Relaxed point defects in Y3Al5O12 (Ia-3d)

Each is one defect in a periodic cell, named by the atoms that it adds and removes. Nearby atoms may have rearranged, and its site needn't be the most stable one. Unless it was free, the lattice is the bulk crystal's, which may come from another functional.

One Y vacancy (Al20O48Y11, charge -1, atomic moments summing to 1.7 μB), loosely relaxed in r2SCAN:
79
Lattice="6.0052 6.0052 -6.0052 6.0052 6.0052 6.0052 6.0052 -6.0052 -6.0052" pbc="T T T"
O 11.564 0.653 -10.287
Al 10.555 -0.002 -9.012
Al 14.984 3 -8.996
O 13.242 2.565 -8.641
O 9.393 1.207 -8.418
Al 12.014 3.017 -7.506
O 8.412 3.343 -7.231
O 7.8 -0.368 -6.625
O 6.601 -4.208 -6.389
O 11.399 1.794 -6.387
O 12.608 4.222 -6.353
Al 9.015 -1.506 -6.026
Y 9.012 1.498 -6.009
Al 9.007 4.496 -6.026
Y 15.019 4.505 -6.011
Al 6.034 5.989 -6.01
O 6.603 1.781 -5.666
O 7.777 5.631 -5.572
O 10.235 -0.376 -5.425
O 13.805 6.371 -5.394
O 8.413 -2.624 -4.808
O 14.417 2.661 -4.788
O 9.621 3.376 -4.804
Y 6.051 -3.021 -4.481
Al 6.009 2.987 -4.513
Y 12.006 3.001 -4.507
O 6.382 -0.592 -4.219
O 12.35 0.63 -4.191
O 11.629 5.409 -4.217
O 9.462 7.283 -3.658
O 8.672 1.185 -3.632
O 15.397 4.795 -3.601
O 4.78 2.395 -3.382
O 7.238 3.439 -3.379
O 13.219 8.391 -3.375
Al 3.008 -3.005 -3.007
Y 4.496 -0.001 -3.008
Al 7.519 -0.001 -3.007
Y 10.519 0 -3.007
Al 3.008 3.003 -3.006
Al 8.979 3.003 -3.023
Al 10.468 6.004 -3.007
Y 13.51 6.005 -3.006
O 4.78 -2.397 -2.632
O 10.783 2.419 -2.627
O 13.218 3.617 -2.639
O 8.673 -1.187 -2.381
O 2.625 1.215 -2.412
O 9.462 4.724 -2.356
O 6.382 0.589 -1.794
O 11.628 6.599 -1.797
O 5.56 5.349 -1.732
Y 6.052 3.018 -1.534
Al 12.006 3.019 -1.497
Y 12.008 9.006 -1.506
O 8.413 2.622 -1.206
O 3.606 3.363 -1.228
O 9.621 8.633 -1.21
O 4.231 -0.379 -0.612
O 10.235 0.374 -0.588
O 11.41 4.225 -0.36
O 7.778 6.377 -0.441
Al 6.002 0 -0.004
Y 2.961 1.469 0.012
Al 9.015 1.504 0.013
Y 8.967 4.534 -0.02
Al 6.034 6.019 -0.004
Al 12.007 6.003 -0.004
Al 9.007 7.512 0.012
O 5.405 1.779 0.351
O 6.602 4.205 0.376
O 11.399 10.214 0.372
O 10.236 6.382 0.603
O 9.611 2.64 1.22
Al 6 2.984 1.489
O 8.63 4.788 2.404
O 4.777 3.584 2.62
Al 7.498 6.004 2.998
O 6.344 5.373 4.183

One Y vacancy (Al20O48Y11, charge +1), loosely relaxed in r2SCAN:
79
Lattice="6.0052 6.0052 -6.0052 6.0052 6.0052 6.0052 6.0052 -6.0052 -6.0052" pbc="T T T"
O 11.548 0.63 -10.305
Al 8.998 -2.982 -8.953
Al 10.591 -0.048 -9.008
Al 9.035 2.964 -9.02
O 13.236 2.559 -8.633
O 9.418 1.185 -8.415
Al 11.996 3 -7.498
O 8.44 3.347 -7.252
O 7.802 -0.402 -6.642
O 6.594 -4.205 -6.379
O 11.422 1.769 -6.379
O 12.596 4.209 -6.351
Al 6.052 -0.024 -6.053
Y 9.028 1.474 -6.057
Y 14.976 4.521 -6.052
Al 9.018 -1.516 -6.009
Al 9.007 4.46 -5.997
Al 12.001 5.997 -5.993
O 6.69 1.763 -5.719
O 7.719 5.563 -5.594
O 10.226 -0.377 -5.398
O 13.793 6.372 -5.397
Al 5.312 2.443 -4.894
O 8.368 -2.605 -4.803
O 14.453 2.678 -4.782
O 9.627 3.322 -4.782
Y 6.03 -3.066 -4.474
Y 12.044 2.989 -4.499
O 6.331 -0.581 -4.233
O 12.357 0.615 -4.195
O 11.605 5.396 -4.213
O 9.437 7.317 -3.721
O 8.592 1.239 -3.601
O 15.392 4.774 -3.572
O 13.241 8.379 -3.387
O 4.847 2.397 -3.253
Al 10.461 6.104 -3.065
Al 8.986 -3.015 -3.03
Al 7.483 -0.016 -3.021
Y 10.511 -0.044 -3.026
Al 9.137 2.866 -2.996
O 8.083 4.476 -3.043
Y 13.528 5.985 -3.017
Y 4.497 -0.051 -2.891
O 4.777 -2.402 -2.625
O 10.828 2.386 -2.615
O 13.22 3.61 -2.618
O 8.647 -1.195 -2.424
O 2.637 1.213 -2.407
O 9.341 4.802 -2.354
O 6.39 0.573 -1.77
O 11.599 6.575 -1.805
O 5.593 5.286 -1.727
Y 12.09 9.061 -1.558
Y 6.042 3.019 -1.488
Al 12.012 3.032 -1.472
O 9.576 8.638 -1.265
O 8.422 2.629 -1.241
O 3.608 3.338 -1.188
O 4.21 -0.39 -0.575
O 10.219 0.353 -0.626
O 11.323 4.26 -0.372
O 7.797 6.33 -0.401
Al 8.926 7.56 -0.058
Y 2.929 1.475 0.048
Al 9.013 1.485 0.004
Al 6.018 5.986 -0.013
Al 11.979 11.977 0.025
Y 8.946 4.498 0.059
O 5.419 1.787 0.331
O 11.261 10.058 0.348
O 6.62 4.187 0.396
O 10.366 6.783 0.668
O 9.596 2.627 1.208
Al 6 2.97 1.498
O 8.656 4.803 2.372
O 4.804 3.617 2.623
Al 7.51 6.013 2.996
O 6.362 5.372 4.2

One Y vacancy (Al20O48Y11, atomic moments summing to 0.9 μB), loosely relaxed in r2SCAN:
79
Lattice="6.0052 6.0052 -6.0052 6.0052 6.0052 6.0052 6.0052 -6.0052 -6.0052" pbc="T T T"
O 11.588 0.654 -10.287
Al 10.547 0.004 -9.02
Al 9.015 2.998 -9.009
Al 14.994 2.987 -9.001
O 13.241 2.564 -8.627
O 9.401 1.208 -8.411
Al 12 3.019 -7.497
O 8.406 3.347 -7.231
O 7.795 -0.372 -6.623
O 6.605 -4.212 -6.389
O 11.403 1.788 -6.377
O 12.604 4.227 -6.354
Al 9.013 -1.502 -6.025
Al 12.02 0.014 -5.986
Y 9.004 1.496 -6.012
Al 9.016 4.483 -6.02
Y 15.01 4.504 -6.006
O 6.598 1.776 -5.662
O 7.755 5.618 -5.576
O 10.234 -0.372 -5.424
O 13.803 6.372 -5.396
O 8.418 -2.623 -4.808
O 14.413 2.653 -4.787
O 9.621 3.369 -4.799
Y 6.056 -3.002 -4.481
Al 6.005 2.992 -4.518
Y 12.001 3.02 -4.509
O 6.376 -0.598 -4.229
O 12.368 0.623 -4.188
O 11.637 5.408 -4.212
O 9.448 7.264 -3.661
O 8.665 1.179 -3.628
O 15.409 4.795 -3.607
O 4.787 2.393 -3.381
O 7.236 3.463 -3.386
O 13.222 8.396 -3.376
Y 4.504 -0.002 -3.006
Al 7.505 -0.006 -3.01
Y 10.504 -0.007 -3.01
Al 3.015 3.005 -3.009
Al 8.975 2.994 -3.027
Al 10.481 6.017 -3.014
Y 13.525 6.004 -3.008
O 4.779 -2.394 -2.631
O 10.775 2.421 -2.631
O 13.225 3.61 -2.637
O 8.659 -1.198 -2.387
O 2.636 1.218 -2.402
O 9.46 4.738 -2.361
O 6.379 0.589 -1.791
O 11.635 6.601 -1.802
O 5.573 5.356 -1.729
Y 6.07 2.994 -1.53
Al 12.005 3.013 -1.502
Y 12.001 8.992 -1.505
O 8.42 2.622 -1.207
O 3.628 3.382 -1.233
O 9.621 8.634 -1.215
O 4.215 -0.372 -0.603
O 10.23 0.369 -0.595
O 11.397 4.22 -0.371
O 7.755 6.386 -0.441
Al 5.999 0.001 0.002
Y 2.978 1.495 0.014
Al 9.012 1.5 0.011
Y 8.97 4.507 -0.004
Al 12 6.003 -0.013
Al 9.014 7.521 0.005
O 5.403 1.782 0.354
O 6.603 4.215 0.376
O 11.4 10.221 0.364
O 10.218 6.372 0.598
O 9.623 2.626 1.224
Al 6 2.989 1.49
O 8.636 4.788 2.397
O 4.777 3.593 2.622
Al 7.518 6.006 3.004
O 6.363 5.384 4.189
Al 6.009 5.993 5.988

One interstitial Y atom (Al20O48Y13, charge +1), loosely relaxed in r2SCAN:
81
Lattice="6.0052 6.0052 -6.0052 6.0052 6.0052 6.0052 6.0052 -6.0052 -6.0052" pbc="T T T"
O 11.634 0.672 -10.173
Al 10.901 -0.817 -9.374
O 13.249 2.673 -8.694
O 9.304 1.383 -8.333
Y 11.41 1.676 -8.064
O 8.388 3.442 -7.226
O 7.793 -0.336 -6.623
O 6.6 -4.216 -6.41
O 12.694 4.272 -6.271
Al 9 -1.504 -6.064
O 11.207 1.664 -6.025
Al 9.048 4.526 -6.021
Y 15.02 4.514 -5.961
Y 8.928 1.543 -5.933
Al 12.008 6.051 -5.91
O 6.573 1.852 -5.581
O 7.764 5.616 -5.441
O 13.801 6.438 -5.377
O 10.194 -0.487 -5.315
O 8.412 -2.661 -4.861
O 14.395 2.572 -4.805
O 9.643 3.462 -4.768
Y 6.052 -2.904 -4.675
Y 12.015 3.025 -4.546
Al 5.979 3.135 -4.41
O 6.411 -0.555 -4.299
O 12.394 0.525 -4.152
O 11.676 5.454 -4.178
O 8.793 1.234 -3.662
O 15.269 4.735 -3.698
O 9.337 7.165 -3.629
O 4.773 2.231 -3.39
O 13.162 8.439 -3.387
O 7.42 3.364 -3.344
Al 7.529 0.215 -3.191
Y 7.596 5.653 -3.161
Y 4.443 0.05 -3.091
Y 10.523 -0.041 -3.003
Al 9.147 2.966 -2.97
Al 10.537 6.028 -2.978
Y 13.593 6.056 -2.984
O 4.994 -2.182 -2.652
O 10.849 2.352 -2.651
O 13.24 3.607 -2.653
O 8.428 -1.166 -2.431
O 2.596 1.195 -2.362
O 9.467 4.758 -2.356
Al 6.664 -1.748 -1.985
O 6.389 0.293 -1.848
O 11.654 6.678 -1.786
O 5.581 5.501 -1.688
Al 12.033 3.007 -1.556
Y 5.985 3.09 -1.554
Y 11.978 9.008 -1.471
O 3.609 3.388 -1.289
O 9.554 8.667 -1.259
O 8.45 2.613 -1.195
O 7.702 6.403 -0.67
O 4.242 -0.334 -0.582
O 10.218 0.386 -0.596
O 11.429 4.245 -0.443
Al 11.99 6.064 -0.051
Al 8.954 7.503 -0.07
Al 11.998 0.023 -0.045
Y 3.008 1.5 -0.042
Y 8.977 4.51 -0.018
Al 9.036 1.526 0.051
Al 5.965 5.927 0.169
O 5.388 1.809 0.304
O 11.321 10.251 0.304
O 6.622 4.199 0.374
O 10.182 6.36 0.525
O 9.636 2.693 1.256
Al 5.956 3 1.478
O 8.625 4.801 2.395
O 4.744 3.593 2.632
Al 3.028 2.938 2.93
Al 8.857 3.06 2.977
Al 8.957 8.941 2.972
Al 7.496 5.973 3.059
O 6.352 5.374 4.235

One interstitial Y atom (Al20O48Y13, charge -1), loosely relaxed in r2SCAN:
81
Lattice="6.0052 6.0052 -6.0052 6.0052 6.0052 6.0052 6.0052 -6.0052 -6.0052" pbc="T T T"
O 11.618 0.431 -10.252
Al 10.486 -0.026 -9.003
O 13.203 2.626 -8.667
O 9.365 1.196 -8.408
Al 11.976 3.027 -7.497
O 8.361 3.321 -7.225
O 7.796 -0.375 -6.622
O 6.411 -4.216 -6.369
O 11.392 1.789 -6.38
O 12.641 4.198 -6.357
Al 9.04 4.457 -6.061
Al 9.02 -1.495 -6.028
Y 8.994 1.48 -6.018
Y 14.982 4.506 -6.001
Al 12.046 5.968 -6.017
Al 11.955 -0.016 -5.945
O 6.633 1.792 -5.666
O 7.796 5.595 -5.649
O 10.191 -0.356 -5.359
O 13.787 6.35 -5.385
O 8.568 -2.647 -4.794
O 14.373 2.665 -4.808
O 9.618 3.352 -4.814
Y 5.655 -2.65 -4.519
Al 6.004 2.992 -4.544
Y 12.01 2.991 -4.509
Y 7.583 7.386 -4.479
O 6.428 -0.526 -4.259
O 12.338 0.628 -4.221
O 11.642 5.384 -4.215
O 15.355 4.806 -3.666
O 8.654 1.209 -3.645
O 4.768 2.443 -3.453
O 7.249 3.526 -3.43
O 9.404 7.208 -3.375
O 13.208 8.364 -3.368
Y 4.491 0.006 -3.071
Al 15.014 3.043 -3.081
Al 7.529 0.014 -3.011
Y 10.5 0.015 -3.025
Al 9.04 2.94 -3.006
Al 10.542 5.96 -2.967
Y 13.512 6.003 -3.012
Al 14.956 8.994 -2.988
Al 9.078 -2.905 -2.92
O 10.809 2.348 -2.667
O 13.212 3.608 -2.648
O 4.685 -2.405 -2.536
O 2.571 1.24 -2.53
Y 7.503 5.581 -2.522
O 8.674 -1.173 -2.396
O 9.499 4.677 -2.395
O 6.434 0.563 -1.779
O 11.676 6.64 -1.803
O 5.502 5.391 -1.696
Y 6.037 2.95 -1.507
Al 11.981 3.015 -1.528
Y 12.023 8.983 -1.517
O 3.601 3.489 -1.327
O 8.436 2.549 -1.243
O 9.602 8.685 -1.182
O 4.306 -0.492 -0.63
O 10.173 0.319 -0.632
Y 3.355 1.499 -0.467
O 11.403 4.305 -0.489
O 7.752 6.425 -0.493
Al 11.907 -0.083 -0.109
Al 8.987 1.462 -0.009
Y 8.99 4.494 0.047
Al 12.008 6.049 -0.038
Al 9.005 7.539 0.015
O 11.395 10.186 0.312
O 5.446 1.746 0.408
O 6.544 4.225 0.436
O 10.244 6.449 0.555
O 9.533 2.563 1.238
Al 5.995 2.987 1.522
O 8.551 4.753 2.422
O 4.812 3.61 2.67
Al 7.463 5.992 2.965
O 6.321 5.392 4.163

One interstitial Y atom (Al20O48Y13, atomic moments summing to 0.8 μB), loosely relaxed in r2SCAN:
81
Lattice="6.0052 6.0052 -6.0052 6.0052 6.0052 6.0052 6.0052 -6.0052 -6.0052" pbc="T T T"
O 11.63 0.661 -10.165
Al 10.898 -0.817 -9.349
O 13.246 2.697 -8.704
O 9.308 1.398 -8.341
Y 11.434 1.673 -8.059
O 11.49 -0.478 -7.652
O 8.386 3.443 -7.22
O 7.798 -0.334 -6.631
O 6.598 -4.217 -6.404
O 12.701 4.265 -6.274
Al 9.003 -1.504 -6.063
O 11.19 1.669 -6.017
Al 9.046 4.528 -6.01
Y 15.023 4.512 -5.956
Y 8.924 1.545 -5.938
Al 12.013 6.057 -5.919
O 6.553 1.836 -5.602
O 7.771 5.615 -5.44
O 13.81 6.433 -5.381
O 10.179 -0.486 -5.288
O 8.413 -2.658 -4.858
O 14.403 2.58 -4.793
O 9.681 3.456 -4.784
Y 6.028 -2.899 -4.675
Y 12.019 3.024 -4.546
Al 5.98 3.122 -4.414
O 6.411 -0.547 -4.305
O 11.693 5.457 -4.188
O 12.387 0.543 -4.139
O 8.807 1.217 -3.679
O 15.27 4.738 -3.695
O 9.349 7.172 -3.617
O 4.771 2.238 -3.397
O 7.452 3.322 -3.441
O 13.162 8.438 -3.382
Al 7.531 0.222 -3.192
Y 4.435 0.056 -3.112
Y 7.576 5.617 -3.069
Y 10.523 -0.043 -2.992
Al 9.156 2.959 -2.995
Al 10.544 6.025 -2.997
Y 13.6 6.063 -2.983
O 4.989 -2.179 -2.655
O 10.856 2.338 -2.652
O 13.241 3.606 -2.656
O 8.434 -1.157 -2.426
O 2.594 1.195 -2.358
O 9.52 4.734 -2.379
Al 6.659 -1.738 -1.989
O 6.385 0.268 -1.854
O 11.657 6.676 -1.8
Al 12.037 3.003 -1.558
Y 6.07 3.145 -1.558
Y 11.982 9.007 -1.468
O 3.596 3.387 -1.284
O 9.549 8.674 -1.252
O 8.461 2.546 -1.234
O 7.654 6.472 -0.659
O 4.246 -0.337 -0.577
O 10.233 0.372 -0.583
O 11.453 4.245 -0.452
Y 8.895 4.512 -0.103
Al 11.977 6.056 -0.063
Al 8.947 7.511 -0.061
Al 12.017 0.016 -0.022
Y 3.02 1.498 -0.032
Al 9.049 1.518 0.047
Al 5.942 5.935 0.183
O 5.401 1.807 0.314
O 11.327 10.244 0.311
O 6.602 4.223 0.431
O 10.167 6.355 0.503
O 9.626 2.697 1.24
Al 5.947 2.996 1.489
O 8.618 4.805 2.408
O 4.74 3.591 2.646
Al 3.025 2.934 2.931
Al 8.861 3.068 2.97
Al 8.967 8.941 2.987
Al 7.492 5.974 3.064
O 6.352 5.371 4.242
